Relaxed crystal structures

Co32Si15B (Pm), relaxed in r2SCAN:
{"group": "Pm", "cell": {"a": 9.727, "b": 7.358, "c": 6.953, "beta": 90.06}, "sites": [["B", "1a", 0.1244, 0, 0.8605], ["Si", "1a", 0.599, 0, 0.8955], ["Si", "1a", 0.3543, 0, 0.6056], ["Si", "1a", 0.8514, 0, 0.6051], ["Co", "1a", 0.0196, 0, 0.217], ["Co", "1a", 0.5168, 0, 0.2199], ["Co", "1a", 0.2698, 0, 0.2838], ["Co", "1a", 0.7684, 0, 0.2811], ["Co", "1a", 0.088, 0, 0.5674], ["Co", "1a", 0.5879, 0, 0.5633], ["Co", "1a", 0.3289, 0, 0.9355], ["Co", "1a", 0.8306, 0, 0.9396], ["Si", "1b", 0.0978, 0.5, 0.8965], ["Si", "1b", 0.6026, 0.5, 0.8939], ["Si", "1b", 0.3508, 0.5, 0.6039], ["Si", "1b", 0.8521, 0.5, 0.6028], ["Co", "1b", 0.0191, 0.5, 0.2185], ["Co", "1b", 0.5167, 0.5, 0.2191], ["Co", "1b", 0.2665, 0.5, 0.2752], ["Co", "1b", 0.7686, 0.5, 0.2787], ["Co", "1b", 0.0861, 0.5, 0.5661], ["Co", "1b", 0.5863, 0.5, 0.5626], ["Co", "1b", 0.3309, 0.5, 0.9367], ["Co", "1b", 0.8391, 0.5, 0.9332], ["Co", "2c", 0.4815, 0.2505, 0.7813], ["Co", "2c", 0.9863, 0.2339, 0.786], ["Co", "2c", 0.2323, 0.2484, 0.7208], ["Co", "2c", 0.7334, 0.2505, 0.7206], ["Co", "2c", 0.4147, 0.251, 0.4369], ["Co", "2c", 0.9173, 0.2496, 0.4372], ["Co", "2c", 0.1548, 0.2309, 0.0544], ["Co", "2c", 0.6616, 0.2508, 0.0633], ["Si", "2c", 0.3943, 0.249, 0.1056], ["Si", "2c", 0.8942, 0.2509, 0.1057], ["Si", "2c", 0.1527, 0.2504, 0.3957], ["Si", "2c", 0.6493, 0.2503, 0.3955]]}

Co48Si23C (Pm), relaxed in r2SCAN:
{"group": "Pm", "cell": {"a": 9.744, "b": 11.05, "c": 6.955, "beta": 90.38}, "sites": [["C", "1a", 0.1479, 0, 0.8512], ["Si", "1a", 0.5964, 0, 0.8976], ["Si", "1a", 0.3606, 0, 0.6019], ["Si", "1a", 0.8489, 0, 0.6074], ["Co", "1a", 0.0159, 0, 0.2353], ["Co", "1a", 0.5163, 0, 0.2221], ["Co", "1a", 0.2679, 0, 0.2858], ["Co", "1a", 0.7664, 0, 0.2834], ["Co", "1a", 0.0883, 0, 0.5843], ["Co", "1a", 0.5909, 0, 0.5645], ["Co", "1a", 0.3318, 0, 0.9317], ["Co", "1a", 0.826, 0, 0.941], ["Si", "2c", 0.1017, 0.3309, 0.8978], ["Si", "2c", 0.6041, 0.3337, 0.8947], ["Si", "2c", 0.3508, 0.3338, 0.6033], ["Si", "2c", 0.8503, 0.3349, 0.6033], ["Co", "2c", 0.0193, 0.3289, 0.2191], ["Co", "2c", 0.5174, 0.3342, 0.2184], ["Co", "2c", 0.2666, 0.3304, 0.2755], ["Co", "2c", 0.7687, 0.3336, 0.2788], ["Co", "2c", 0.086, 0.3316, 0.5652], ["Co", "2c", 0.5862, 0.3341, 0.5625], ["Co", "2c", 0.334, 0.3311, 0.9362], ["Co", "2c", 0.8406, 0.3308, 0.9362], ["Co", "2c", 0.4819, 0.1675, 0.7811], ["Co", "2c", 0.9839, 0.1562, 0.7914], ["Co", "2c", 0.2338, 0.1656, 0.7142], ["Co", "2c", 0.7327, 0.1679, 0.7228], ["Co", "2c", 0.4166, 0.168, 0.4363], ["Co", "2c", 0.9145, 0.1664, 0.445], ["Co", "2c", 0.1531, 0.1453, 0.0434], ["Co", "2c", 0.6606, 0.167, 0.0653], ["Si", "2c", 0.3936, 0.1651, 0.1074], ["Si", "2c", 0.8931, 0.1637, 0.1147], ["Si", "2c", 0.1478, 0.1648, 0.3911], ["Si", "2c", 0.6501, 0.1677, 0.3968], ["Co", "1b", 0.4824, 0.5, 0.7796], ["Co", "1b", 0.9838, 0.5, 0.7785], ["Co", "1b", 0.2326, 0.5, 0.7223], ["Co", "1b", 0.7328, 0.5, 0.7208], ["Co", "1b", 0.4112, 0.5, 0.4342], ["Co", "1b", 0.9166, 0.5, 0.4341], ["Co", "1b", 0.1624, 0.5, 0.0644], ["Co", "1b", 0.6675, 0.5, 0.0621], ["Si", "1b", 0.3979, 0.5, 0.1009], ["Si", "1b", 0.9027, 0.5, 0.1029], ["Si", "1b", 0.1507, 0.5, 0.3977], ["Si", "1b", 0.6469, 0.5, 0.3936]]}

Co47BeSi23B (Pm), relaxed in r2SCAN:
{"group": "Pm", "cell": {"a": 9.721, "b": 11.039, "c": 6.95, "beta": 89.91}, "sites": [["B", "1a", 0.1279, 0, 0.8895], ["Si", "1a", 0.5844, 0, 0.8935], ["Si", "1a", 0.3549, 0, 0.6047], ["Si", "1a", 0.8463, 0, 0.6017], ["Co", "1a", 0.0192, 0, 0.2014], ["Co", "1a", 0.5182, 0, 0.222], ["Co", "1a", 0.2699, 0, 0.2824], ["Co", "1a", 0.7721, 0, 0.2758], ["Co", "1a", 0.0895, 0, 0.5615], ["Co", "1a", 0.5897, 0, 0.5616], ["Co", "1a", 0.3333, 0, 0.9352], ["Be", "1a", 0.8164, 0, 0.9492], ["Si", "2c", 0.0972, 0.3287, 0.8986], ["Si", "2c", 0.6044, 0.3333, 0.894], ["Si", "2c", 0.3502, 0.3333, 0.6043], ["Si", "2c", 0.8481, 0.3321, 0.6033], ["Co", "2c", 0.0191, 0.3327, 0.2236], ["Co", "2c", 0.5181, 0.3337, 0.2183], ["Co", "2c", 0.2674, 0.3329, 0.2787], ["Co", "2c", 0.7682, 0.3331, 0.2784], ["Co", "2c", 0.0834, 0.3302, 0.5686], ["Co", "2c", 0.5872, 0.3324, 0.5619], ["Co", "2c", 0.3328, 0.3331, 0.9366], ["Co", "2c", 0.8422, 0.3293, 0.935], ["Co", "2c", 0.4803, 0.1693, 0.7785], ["Co", "2c", 0.9815, 0.1333, 0.8038], ["Co", "2c", 0.2298, 0.1648, 0.7199], ["Co", "2c", 0.7322, 0.1647, 0.7228], ["Co", "2c", 0.4157, 0.1673, 0.4367], ["Co", "2c", 0.9164, 0.1655, 0.4444], ["Co", "2c", 0.164, 0.159, 0.0563], ["Co", "2c", 0.6628, 0.1636, 0.0598], ["Si", "2c", 0.3977, 0.1664, 0.1048], ["Si", "2c", 0.8947, 0.1678, 0.1188], ["Si", "2c", 0.1494, 0.1668, 0.3899], ["Si", "2c", 0.6514, 0.1659, 0.3926], ["Co", "1b", 0.4821, 0.5, 0.7801], ["Co", "1b", 0.9828, 0.5, 0.7786], ["Co", "1b", 0.2314, 0.5, 0.7233], ["Co", "1b", 0.7327, 0.5, 0.7211], ["Co", "1b", 0.4131, 0.5, 0.436], ["Co", "1b", 0.9139, 0.5, 0.4364], ["Co", "1b", 0.1607, 0.5, 0.0655], ["Co", "1b", 0.6669, 0.5, 0.0619], ["Si", "1b", 0.3968, 0.5, 0.1035], ["Si", "1b", 0.9011, 0.5, 0.1022], ["Si", "1b", 0.1493, 0.5, 0.4024], ["Si", "1b", 0.6485, 0.5, 0.3954]]}

Co47BeSi23B (Pm), relaxed in r2SCAN:
{"group": "Pm", "cell": {"a": 9.677, "b": 11.046, "c": 8.47, "beta": 124.59}, "sites": [["B", "1a", 0.5514, 0, 0.8481], ["Si", "1a", 0.0464, 0, 0.8965], ["Si", "1a", 0.657, 0, 0.6035], ["Si", "1a", 0.1542, 0, 0.6066], ["Be", "1a", 0.6481, 0, 0.2586], ["Co", "1a", 0.1286, 0, 0.2213], ["Co", "1a", 0.9088, 0, 0.2843], ["Co", "1a", 0.4134, 0, 0.2792], ["Co", "1a", 0.3701, 0, 0.5644], ["Co", "1a", 0.8739, 0, 0.5666], ["Co", "1a", 0.8, 0, 0.9353], ["Co", "1a", 0.2998, 0, 0.9389], ["Si", "2c", 0.5475, 0.3276, 0.8994], ["Si", "2c", 0.0493, 0.3339, 0.8951], ["Si", "2c", 0.6528, 0.3328, 0.6034], ["Si", "2c", 0.153, 0.3328, 0.6036], ["Co", "2c", 0.6292, 0.331, 0.2198], ["Co", "2c", 0.1283, 0.3329, 0.2214], ["Co", "2c", 0.9052, 0.3319, 0.2748], ["Co", "2c", 0.4085, 0.3329, 0.2793], ["Co", "2c", 0.37, 0.3315, 0.5657], ["Co", "2c", 0.8686, 0.3337, 0.563], ["Co", "2c", 0.8008, 0.3311, 0.9365], ["Co", "2c", 0.306, 0.3331, 0.9356], ["Co", "2c", 0.8722, 0.1674, 0.7811], ["Co", "2c", 0.3765, 0.1564, 0.7831], ["Co", "2c", 0.5929, 0.164, 0.7217], ["Co", "2c", 0.0947, 0.1676, 0.7238], ["Co", "2c", 0.6373, 0.1663, 0.4344], ["Co", "2c", 0.1342, 0.1663, 0.438], ["Co", "2c", 0.677, 0.142, 0.0581], ["Co", "2c", 0.1927, 0.1669, 0.0643], ["Si", "2c", 0.9463, 0.165, 0.1076], ["Si", "2c", 0.4473, 0.1657, 0.1043], ["Si", "2c", 0.3499, 0.166, 0.3956], ["Si", "2c", 0.8569, 0.1675, 0.4002], ["Co", "1b", 0.8717, 0.5, 0.7795], ["Co", "1b", 0.3726, 0.5, 0.7777], ["Co", "1b", 0.5932, 0.5, 0.7213], ["Co", "1b", 0.0929, 0.5, 0.721], ["Co", "1b", 0.633, 0.5, 0.4355], ["Co", "1b", 0.1315, 0.5, 0.4358], ["Co", "1b", 0.6917, 0.5, 0.06], ["Co", "1b", 0.1966, 0.5, 0.064], ["Si", "1b", 0.9498, 0.5, 0.1019], ["Si", "1b", 0.4534, 0.5, 0.1042], ["Si", "1b", 0.3489, 0.5, 0.398], ["Si", "1b", 0.8477, 0.5, 0.3932]]}

Co47Si23BH (Pm), relaxed in r2SCAN:
{"group": "Pm", "cell": {"a": 9.716, "b": 11.032, "c": 6.951, "beta": 90}, "sites": [["B", "1a", 0.1348, 0, 0.8812], ["Si", "1a", 0.6104, 0, 0.9002], ["Si", "1a", 0.3573, 0, 0.6073], ["Si", "1a", 0.8415, 0, 0.5956], ["Co", "1a", 0.0231, 0, 0.2165], ["Co", "1a", 0.5209, 0, 0.222], ["Co", "1a", 0.2734, 0, 0.2841], ["Co", "1a", 0.7716, 0, 0.27], ["Co", "1a", 0.0912, 0, 0.5592], ["Co", "1a", 0.5932, 0, 0.5667], ["Co", "1a", 0.336, 0, 0.9368], ["H", "1a", 0.905, 0, 0.8571], ["Si", "2c", 0.0963, 0.3277, 0.8982], ["Si", "2c", 0.6018, 0.3346, 0.8935], ["Si", "2c", 0.3502, 0.3326, 0.6047], ["Si", "2c", 0.8498, 0.3329, 0.6022], ["Co", "2c", 0.0175, 0.3296, 0.2211], ["Co", "2c", 0.5171, 0.3354, 0.2205], ["Co", "2c", 0.2669, 0.3325, 0.2782], ["Co", "2c", 0.7683, 0.3338, 0.2785], ["Co", "2c", 0.0843, 0.3299, 0.5678], ["Co", "2c", 0.5863, 0.3331, 0.5619], ["Co", "2c", 0.3322, 0.3324, 0.937], ["Co", "2c", 0.841, 0.3282, 0.9351], ["Co", "2c", 0.4827, 0.166, 0.7816], ["Co", "2c", 0.9821, 0.1301, 0.7985], ["Co", "2c", 0.2308, 0.1642, 0.7214], ["Co", "2c", 0.7326, 0.1685, 0.7245], ["Co", "2c", 0.4176, 0.1668, 0.4386], ["Co", "2c", 0.9156, 0.1655, 0.4411], ["Co", "2c", 0.1621, 0.1571, 0.0568], ["Co", "2c", 0.659, 0.1697, 0.0648], ["Si", "2c", 0.3975, 0.1662, 0.1068], ["Si", "2c", 0.8906, 0.1601, 0.1091], ["Si", "2c", 0.151, 0.1672, 0.3905], ["Si", "2c", 0.6532, 0.1661, 0.3956], ["Co", "1b", 0.4811, 0.5, 0.7798], ["Co", "1b", 0.9826, 0.5, 0.7792], ["Co", "1b", 0.2311, 0.5, 0.7238], ["Co", "1b", 0.7326, 0.5, 0.7206], ["Co", "1b", 0.4114, 0.5, 0.4366], ["Co", "1b", 0.916, 0.5, 0.4352], ["Co", "1b", 0.1594, 0.5, 0.0653], ["Co", "1b", 0.6671, 0.5, 0.0614], ["Si", "1b", 0.3956, 0.5, 0.103], ["Si", "1b", 0.9013, 0.5, 0.102], ["Si", "1b", 0.1499, 0.5, 0.4017], ["Si", "1b", 0.6479, 0.5, 0.3948]]}

Co32Si15B (Cm), relaxed in r2SCAN:
{"group": "Cm", "cell": {"a": 9.727, "b": 14.717, "c": 8.492, "beta": 125.05}, "sites": [["B", "2a", 0.5582, 0, 0.8615], ["Si", "2a", 0.0451, 0, 0.8965], ["Si", "2a", 0.6573, 0, 0.6048], ["Si", "2a", 0.1545, 0, 0.6067], ["Co", "2a", 0.6265, 0, 0.2153], ["Co", "2a", 0.1297, 0, 0.2228], ["Co", "2a", 0.9126, 0, 0.2839], ["Co", "2a", 0.4089, 0, 0.2815], ["Co", "2a", 0.3724, 0, 0.569], ["Co", "2a", 0.8701, 0, 0.563], ["Co", "2a", 0.7999, 0, 0.9357], ["Co", "2a", 0.2979, 0, 0.94], ["Co", "4b", 0.8721, 0.1257, 0.7801], ["Co", "4b", 0.3804, 0.1162, 0.7876], ["Co", "4b", 0.5928, 0.1239, 0.7197], ["Co", "4b", 0.0947, 0.1257, 0.7227], ["Co", "4b", 0.6339, 0.1251, 0.435], ["Co", "4b", 0.1359, 0.1252, 0.44], ["Co", "4b", 0.6846, 0.1147, 0.055], ["Co", "4b", 0.1914, 0.1262, 0.0633], ["Si", "4b", 0.9503, 0.1243, 0.1083], ["Si", "4b", 0.4447, 0.1256, 0.1037], ["Si", "4b", 0.348, 0.1252, 0.3953], ["Si", "4b", 0.8505, 0.1251, 0.3967], ["Si", "4b", 0.5481, 0.2473, 0.8962], ["Si", "4b", 0.6535, 0.2498, 0.6036], ["Co", "4b", 0.6277, 0.2486, 0.2193], ["Co", "4b", 0.9062, 0.2485, 0.277], ["Co", "4b", 0.369, 0.2492, 0.565], ["Co", "4b", 0.8029, 0.2489, 0.9355]]}

CrCo31Si15B (Pm), relaxed in r2SCAN:
{"group": "Pm", "cell": {"a": 9.709, "b": 7.38, "c": 6.982, "beta": 89.56}, "sites": [["B", "1a", 0.1175, 0, 0.8709], ["Si", "1a", 0.5902, 0, 0.8952], ["Si", "1a", 0.3551, 0, 0.6055], ["Si", "1a", 0.8456, 0, 0.5873], ["Co", "1a", 0.0201, 0, 0.2258], ["Co", "1a", 0.5176, 0, 0.2196], ["Co", "1a", 0.2706, 0, 0.2857], ["Co", "1a", 0.7697, 0, 0.2761], ["Co", "1a", 0.0859, 0, 0.5765], ["Co", "1a", 0.589, 0, 0.5625], ["Co", "1a", 0.3281, 0, 0.9357], ["Cr", "1a", 0.8409, 0, 0.9303], ["Si", "1b", 0.0978, 0.5, 0.9033], ["Si", "1b", 0.6057, 0.5, 0.8895], ["Si", "1b", 0.3493, 0.5, 0.6043], ["Si", "1b", 0.8523, 0.5, 0.606], ["Co", "1b", 0.0212, 0.5, 0.2255], ["Co", "1b", 0.5177, 0.5, 0.2159], ["Co", "1b", 0.267, 0.5, 0.2762], ["Co", "1b", 0.7683, 0.5, 0.2803], ["Co", "1b", 0.0874, 0.5, 0.5712], ["Co", "1b", 0.5856, 0.5, 0.5586], ["Co", "1b", 0.3306, 0.5, 0.9379], ["Co", "1b", 0.84, 0.5, 0.9349], ["Co", "2c", 0.4816, 0.2533, 0.7802], ["Co", "2c", 0.9855, 0.2381, 0.7862], ["Co", "2c", 0.2331, 0.248, 0.7229], ["Co", "2c", 0.7317, 0.2515, 0.7146], ["Co", "2c", 0.415, 0.2518, 0.4363], ["Co", "2c", 0.9184, 0.2524, 0.441], ["Co", "2c", 0.1537, 0.2313, 0.0565], ["Co", "2c", 0.6634, 0.2491, 0.0585], ["Si", "2c", 0.3931, 0.2485, 0.1057], ["Si", "2c", 0.8972, 0.2577, 0.1157], ["Si", "2c", 0.1544, 0.2494, 0.3997], ["Si", "2c", 0.6492, 0.2486, 0.3899]]}

Co47RuSi23B (Pm), relaxed in r2SCAN:
{"group": "Pm", "cell": {"a": 9.708, "b": 11.151, "c": 6.958, "beta": 89.96}, "sites": [["B", "1a", 0.097, 0, 0.9356], ["Si", "1a", 0.6094, 0, 0.8875], ["Si", "1a", 0.3512, 0, 0.6034], ["Si", "1a", 0.8415, 0, 0.5877], ["Co", "1a", 0.0217, 0, 0.2403], ["Co", "1a", 0.5155, 0, 0.2103], ["Co", "1a", 0.2679, 0, 0.2818], ["Co", "1a", 0.7657, 0, 0.2771], ["Co", "1a", 0.0863, 0, 0.6063], ["Co", "1a", 0.5859, 0, 0.5573], ["Co", "1a", 0.3079, 0, 0.9259], ["Ru", "1a", 0.8608, 0, 0.9307], ["Si", "2c", 0.1053, 0.3358, 0.9008], ["Si", "2c", 0.6018, 0.3326, 0.8952], ["Si", "2c", 0.3521, 0.3342, 0.6015], ["Si", "2c", 0.8492, 0.3363, 0.6023], ["Co", "2c", 0.0195, 0.3351, 0.2232], ["Co", "2c", 0.5177, 0.3313, 0.2189], ["Co", "2c", 0.2675, 0.3314, 0.2778], ["Co", "2c", 0.768, 0.3341, 0.2788], ["Co", "2c", 0.0865, 0.3346, 0.5659], ["Co", "2c", 0.5864, 0.3329, 0.5625], ["Co", "2c", 0.3391, 0.3329, 0.9367], ["Co", "2c", 0.8388, 0.3324, 0.9371], ["Co", "2c", 0.4822, 0.1634, 0.7811], ["Co", "2c", 0.9884, 0.1732, 0.7824], ["Co", "2c", 0.2349, 0.1729, 0.7211], ["Co", "2c", 0.7318, 0.1692, 0.7163], ["Co", "2c", 0.4137, 0.1663, 0.4349], ["Co", "2c", 0.9163, 0.1683, 0.4459], ["Co", "2c", 0.1548, 0.1606, 0.0604], ["Co", "2c", 0.665, 0.1656, 0.0603], ["Si", "2c", 0.3919, 0.1638, 0.1017], ["Si", "2c", 0.8979, 0.1712, 0.1241], ["Si", "2c", 0.1509, 0.165, 0.4008], ["Si", "2c", 0.6479, 0.1673, 0.3922], ["Co", "1b", 0.484, 0.5, 0.7769], ["Co", "1b", 0.9841, 0.5, 0.7819], ["Co", "1b", 0.2345, 0.5, 0.7223], ["Co", "1b", 0.7329, 0.5, 0.7225], ["Co", "1b", 0.4135, 0.5, 0.434], ["Co", "1b", 0.915, 0.5, 0.4362], ["Co", "1b", 0.1677, 0.5, 0.0667], ["Co", "1b", 0.6637, 0.5, 0.0634], ["Si", "1b", 0.403, 0.5, 0.1021], ["Si", "1b", 0.9, 0.5, 0.1041], ["Si", "1b", 0.152, 0.5, 0.3984], ["Si", "1b", 0.6484, 0.5, 0.3967]]}

FeCo47Si23B (P1), relaxed in r2SCAN:
{"group": "P1", "cell": {"a": 9.71, "b": 11.107, "c": 6.95, "alpha": 89.91, "beta": 90.67, "gamma": 90.08}, "sites": [["B", "1a", 0.0874, 0.0085, 0.9097], ["Fe", "1a", 0.2259, 0.1666, 0.7352], ["Si", "1a", 0.6058, 0.0006, 0.8923], ["Si", "1a", 0.3583, 0.995, 0.5995], ["Si", "1a", 0.854, 0.0006, 0.6097], ["Co", "1a", 0.0201, 0.9991, 0.2252], ["Co", "1a", 0.5163, 0.001, 0.2147], ["Co", "1a", 0.2698, 0.9991, 0.2798], ["Co", "1a", 0.7684, 0.0011, 0.2839], ["Co", "1a", 0.1006, 0.0018, 0.5879], ["Co", "1a", 0.5891, 0.9999, 0.561], ["Co", "1a", 0.3088, 0.9988, 0.9226], ["Co", "1a", 0.8397, 0.9994, 0.9444], ["Si", "1a", 0.0887, 0.3348, 0.909], ["Si", "1a", 0.5996, 0.3328, 0.8952], ["Si", "1a", 0.3564, 0.3377, 0.5995], ["Si", "1a", 0.8561, 0.3329, 0.6085], ["Co", "1a", 0.0172, 0.3335, 0.2293], ["Co", "1a", 0.5161, 0.3321, 0.2178], ["Co", "1a", 0.2673, 0.333, 0.2769], ["Co", "1a", 0.7679, 0.3328, 0.2831], ["Co", "1a", 0.0951, 0.3292, 0.5717], ["Co", "1a", 0.5883, 0.3331, 0.5626], ["Co", "1a", 0.3274, 0.333, 0.9311], ["Co", "1a", 0.8358, 0.3333, 0.9397], ["Si", "1a", 0.0998, 0.6685, 0.8966], ["Si", "1a", 0.6013, 0.6671, 0.8959], ["Si", "1a", 0.3549, 0.6656, 0.6026], ["Si", "1a", 0.8508, 0.6669, 0.6045], ["Co", "1a", 0.0183, 0.668, 0.2212], ["Co", "1a", 0.5177, 0.6671, 0.2182], ["Co", "1a", 0.2671, 0.6687, 0.277], ["Co", "1a", 0.7684, 0.6669, 0.2793], ["Co", "1a", 0.0852, 0.6675, 0.5639], ["Co", "1a", 0.5892, 0.6667, 0.5632], ["Co", "1a", 0.335, 0.6678, 0.9369], ["Co", "1a", 0.8375, 0.6681, 0.9364], ["Co", "1a", 0.4793, 0.1648, 0.7797], ["Co", "1a", 0.9806, 0.1607, 0.791], ["Co", "1a", 0.7318, 0.1667, 0.7218], ["Co", "1a", 0.4123, 0.1669, 0.437], ["Co", "1a", 0.9186, 0.1654, 0.4452], ["Co", "1a", 0.1548, 0.1604, 0.0608], ["Co", "1a", 0.6623, 0.1667, 0.0635], ["Si", "1a", 0.3925, 0.1646, 0.1005], ["Si", "1a", 0.8955, 0.1675, 0.1136], ["Si", "1a", 0.1504, 0.165, 0.3873], ["Si", "1a", 0.6475, 0.167, 0.3944], ["Co", "1a", 0.482, 0.8353, 0.7816], ["Co", "1a", 0.9869, 0.8436, 0.7908], ["Co", "1a", 0.2341, 0.8257, 0.7159], ["Co", "1a", 0.7342, 0.8339, 0.7227], ["Co", "1a", 0.4181, 0.8312, 0.4326], ["Co", "1a", 0.9169, 0.8352, 0.4452], ["Co", "1a", 0.1541, 0.8444, 0.0535], ["Co", "1a", 0.6616, 0.8343, 0.064], ["Si", "1a", 0.3933, 0.8361, 0.1023], ["Si", "1a", 0.8938, 0.8329, 0.1153], ["Si", "1a", 0.1505, 0.8344, 0.3927], ["Si", "1a", 0.6521, 0.8332, 0.396], ["Co", "1a", 0.4825, 0.5, 0.7791], ["Co", "1a", 0.9825, 0.5009, 0.78], ["Co", "1a", 0.2326, 0.5026, 0.722], ["Co", "1a", 0.7328, 0.4994, 0.7219], ["Co", "1a", 0.4151, 0.5017, 0.432], ["Co", "1a", 0.9153, 0.4999, 0.4382], ["Co", "1a", 0.1623, 0.5015, 0.0656], ["Co", "1a", 0.6637, 0.4997, 0.0633], ["Si", "1a", 0.3988, 0.4995, 0.1], ["Si", "1a", 0.8993, 0.5005, 0.1052], ["Si", "1a", 0.1507, 0.5002, 0.3986], ["Si", "1a", 0.6499, 0.5001, 0.3953]]}

FeCo47Si23B (Pm), relaxed in r2SCAN:
{"group": "Pm", "cell": {"a": 6.96, "b": 11.086, "c": 9.722, "beta": 90.26}, "sites": [["Fe", "1a", 0, 0, 0], ["Co", "1a", 0.0118, 0, 0.4957], ["Co", "1a", 0.2931, 0, 0.3151], ["Co", "1a", 0.2941, 0, 0.8154], ["Co", "1a", 0.6699, 0, 0.0683], ["Co", "1a", 0.6698, 0, 0.5637], ["Co", "1a", 0.9506, 0, 0.2483], ["Co", "1a", 0.955, 0, 0.7465], ["Co", "1b", 0.1695, 0.5, 0.148], ["Co", "1b", 0.1753, 0.5, 0.6461], ["Co", "1b", 0.4516, 0.5, 0.4584], ["Co", "1b", 0.4542, 0.5, 0.961], ["Co", "1b", 0.5171, 0.5, 0.208], ["Co", "1b", 0.5166, 0.5, 0.7093], ["Co", "1b", 0.7974, 0.5, 0.89], ["Co", "1b", 0.8023, 0.5, 0.3899], ["Co", "2c", 0.0143, 0.3346, 0.9958], ["Co", "2c", 0.0205, 0.3446, 0.4914], ["Co", "2c", 0.1652, 0.1648, 0.137], ["Co", "2c", 0.1693, 0.1677, 0.6373], ["Co", "2c", 0.2877, 0.3467, 0.3216], ["Co", "2c", 0.3003, 0.335, 0.8152], ["Co", "2c", 0.4517, 0.1682, 0.4595], ["Co", "2c", 0.4542, 0.1666, 0.9604], ["Co", "2c", 0.5045, 0.1691, 0.2118], ["Co", "2c", 0.5138, 0.166, 0.7106], ["Co", "2c", 0.6694, 0.3338, 0.063], ["Co", "2c", 0.6724, 0.3338, 0.5619], ["Co", "2c", 0.7963, 0.1687, 0.3922], ["Co", "2c", 0.8009, 0.167, 0.8974], ["Co", "2c", 0.955, 0.3332, 0.7442], ["Co", "2c", 0.9545, 0.3354, 0.2454], ["Si", "1a", 0.3385, 0, 0.5789], ["Si", "1a", 0.3453, 0, 0.0817], ["Si", "1a", 0.6271, 0, 0.3297], ["Si", "1a", 0.6309, 0, 0.8309], ["Si", "1b", 0.1292, 0.5, 0.8777], ["Si", "1b", 0.8388, 0.5, 0.1235], ["Si", "1b", 0.84, 0.5, 0.6265], ["Si", "2c", 0.1279, 0.1694, 0.3747], ["Si", "2c", 0.1323, 0.1711, 0.8702], ["Si", "2c", 0.3384, 0.3339, 0.0823], ["Si", "2c", 0.3415, 0.3332, 0.583], ["Si", "2c", 0.6282, 0.3344, 0.3264], ["Si", "2c", 0.6319, 0.3327, 0.828], ["Si", "2c", 0.8281, 0.1695, 0.1367], ["Si", "2c", 0.8374, 0.1669, 0.6272], ["B", "1b", 0.0958, 0.5, 0.3528]]}
